Relaxed structures from a DFT study of the gas-phase reaction Ru(C2H5)Cp(CO)2 + Si(NH2)4 → Ru(NH2)Cp(CO)2 + Si(NH2)3(CH2CH3); second reactant: a molecular model of an amino group, surface modeled: silicon nitride

They can include metastable forms and fragments. Learned potentials proposed many of the starting structures.

A free molecule (7 C, 7 H, 1 N, 2 O and 1 Ru atoms, singlet), relaxed in ωB97X-D3(BJ):
18
pbc="F F F"
Ru 0.498 0.105 -0.094
C -1.596 -0.785 -0.158
H -1.789 -1.627 -0.821
C -1.085 -0.876 1.166
H -0.935 -1.792 1.735
C -0.867 0.469 1.64
H -0.505 0.749 2.628
C -1.218 1.363 0.597
H -1.175 2.451 0.646
C -1.665 0.581 -0.531
H -2.02 0.969 -1.485
C 2.053 -0.276 0.859
O 2.995 -0.517 1.466
C 1.378 1.403 -1.111
O 1.892 2.216 -1.732
N 0.962 -1.335 -1.519
H 1.453 -2.108 -1.078
H 1.624 -0.991 -2.208

The products' complex (9 C, 18 H, 4 N, 2 O, 1 Ru and 1 Si atoms, singlet), relaxed in ωB97X-D3(BJ):
35
pbc="F F F"
Ru 0.912 0.007 2.101
C -1.005 1.163 -1.867
H -2.108 1.159 -1.804
H -0.642 1.454 -0.868
C -0.541 2.197 -2.901
H -0.923 3.207 -2.68
H 0.559 2.27 -2.933
H -0.879 1.94 -3.919
C -0.326 0.736 3.813
H 0.089 1.305 4.644
C -0.854 1.275 2.613
H -0.911 2.334 2.359
C -1.316 0.184 1.791
H -1.779 0.253 0.81
C -1.077 -1.016 2.51
H -1.252 -2.021 2.129
C -0.452 -0.7 3.745
H -0.16 -1.409 4.519
C 1.615 1.125 0.774
O 2.031 1.858 -0.001
C 2.564 -0.063 2.96
O 3.567 -0.107 3.514
N 1.277 -0.55 -2.205
H 1.779 -1.392 -2.448
H 1.747 0.259 -2.583
Si -0.457 -0.601 -2.207
N -1.301 -1.053 -3.648
H -1.184 -1.982 -4.024
H -1.444 -0.382 -4.386
N 1.382 -1.677 0.976
H 1.88 -1.415 0.131
H 2.017 -2.287 1.481
N -0.845 -1.802 -1.065
H -0.237 -1.983 -0.268
H -1.725 -2.287 -1.063

An intermediate (9 C, 18 H, 4 N, 2 O, 1 Ru and 1 Si atoms, singlet), relaxed in ωB97X-D3(BJ):
35
pbc="F F F"
Ru 0.037 -0.511 -1.203
C 2.31 0.114 -0.39
H 3.028 -0.654 -0.047
H 1.96 -0.406 -1.351
C 3.059 1.355 -0.888
H 2.378 2.082 -1.363
H 3.546 1.883 -0.053
H 3.837 1.123 -1.634
C -3.121 -1.106 0.934
H -3.483 -1.541 1.869
C -3.329 0.288 0.517
H -3.871 1.041 1.095
C -2.768 0.461 -0.706
H -2.786 1.378 -1.301
C -2.094 -0.796 -1.134
H -2.421 -1.141 -2.128
C -2.438 -1.752 -0.044
H -2.158 -2.809 -0.047
C 0.139 -2.193 -2.023
O 0.169 -3.23 -2.506
C -0.209 0.37 -2.838
O -0.385 0.926 -3.823
N -0.125 0.797 2.479
H 0.038 0.39 3.391
H -1.11 0.707 2.265
Si 1.048 0.413 1.182
N 0.016 1.301 -0.053
H 0.484 2.055 -0.538
H -0.884 1.633 0.271
N 2.394 0.752 2.206
H 2.277 1.195 3.102
H 3.355 0.696 1.918
N 0.412 -1.261 0.774
H 1.097 -2.006 0.768
H -0.403 -1.557 1.297

The products' complex (9 C, 18 H, 4 N, 2 O, 1 Ru and 1 Si atoms, singlet), relaxed in ωB97X-D3(BJ):
35
pbc="F F F"
Ru 1.009 0.198 2.097
C -0.109 1.178 -2.125
H -0.602 1.978 -2.706
H -0.086 1.536 -1.083
C 1.316 0.948 -2.637
H 1.929 1.863 -2.588
H 1.313 0.607 -3.686
H 1.823 0.17 -2.045
C -0.918 1.095 2.766
H -1.094 2.17 2.797
C -0.388 0.311 3.824
H -0.086 0.677 4.805
C -0.331 -1.058 3.374
H 0.001 -1.914 3.959
C -0.858 -1.094 2.052
H -0.912 -1.964 1.399
C -1.21 0.221 1.656
H -1.664 0.486 0.699
C 2.595 0.129 3.075
O 3.553 0.078 3.702
C 1.625 1.665 1.103
O 1.985 2.579 0.517
N -0.461 -1.612 -1.304
H 0.325 -1.458 -0.666
H -0.531 -2.563 -1.628
Si -1.19 -0.351 -2.187
N -1.49 -0.994 -3.765
H -0.737 -1.407 -4.296
H -2.161 -0.549 -4.372
N 1.799 -1.088 0.655
H 2.623 -0.697 0.207
H 2.152 -1.918 1.126
N -2.701 0.183 -1.51
H -3.066 1.08 -1.798
H -3.453 -0.486 -1.419
